Relaxed crystal structures

Zr5Pt3Cu (P63/mcm), relaxed in r2SCAN:
{"group": "P6_3/mcm", "cell": {"a": 8.562, "c": 5.359}, "sites": [["Zr", "4d", "1/3", "2/3", 0], ["Zr", "6g", 0.276, 0, 0.25], ["Pt", "6g", 0.5984, 0, 0.25], ["Cu", "2b", 0, 0, 0]]}

Zr5Pt3Be (P63/mcm), relaxed in r2SCAN:
{"group": "P6_3/mcm", "cell": {"a": 8.473, "c": 5.366}, "sites": [["Zr", "4d", "1/3", "2/3", 0], ["Zr", "6g", 0.2637, 0, 0.25], ["Pt", "6g", 0.5954, 0, 0.25], ["Be", "2b", 0, 0, 0]]}

HfZr5Pt3 (Fmmm), relaxed in r2SCAN:
{"group": "Fmmm", "cell": {"a": 9.601, "b": 9.213, "c": 16.445}, "sites": [["Hf", "8g", 0.1578, 0, 0], ["Zr", "8h", 0, 0.3356, 0], ["Zr", "16n", 0.1571, 0, 0.3335], ["Zr", "16m", 0, 0.3385, 0.3338], ["Pt", "8f", 0.25, 0.25, 0.25], ["Pt", "16j", 0.25, 0.25, 0.0832]]}

HfZr5Ir3 (Fmmm), relaxed in r2SCAN:
{"group": "Fmmm", "cell": {"a": 9.231, "b": 9.134, "c": 17.317}, "sites": [["Hf", "8g", 0.1736, 0, 0], ["Zr", "8h", 0, 0.3243, 0], ["Zr", "16n", 0.173, 0, 0.3336], ["Zr", "16m", 0, 0.3259, 0.3336], ["Ir", "8f", 0.25, 0.25, 0.25], ["Ir", "16j", 0.25, 0.25, 0.083]]}

HfZr5Rh3 (Fmmm), relaxed in r2SCAN:
{"group": "Fmmm", "cell": {"a": 9.251, "b": 9.066, "c": 17.013}, "sites": [["Hf", "8g", 0.1679, 0, 0], ["Zr", "8h", 0, 0.3291, 0], ["Zr", "16n", 0.1668, 0, 0.3333], ["Zr", "16m", 0, 0.3316, 0.3336], ["Rh", "8f", 0.25, 0.25, 0.25], ["Rh", "16j", 0.25, 0.25, 0.083]]}

ThZr5Pt3 (Fmm2), relaxed in r2SCAN:
{"group": "Fmm2", "cell": {"a": 9.879, "b": 16.573, "c": 9.337}, "sites": [["Zr", "4a", 0, 0, 0.158], ["Zr", "4a", 0, 0, 0.8419], ["Zr", "8d", 0.338, 0, 0.0005], ["Th", "8c", 0, 0.3347, 0.1566], ["Zr", "8c", 0, 0.335, 0.8285], ["Zr", "16e", 0.3447, 0.3363, 0.001], ["Pt", "8b", 0.25, 0.25, 0.2536], ["Pt", "16e", 0.2444, 0.0823, 0.2516]]}
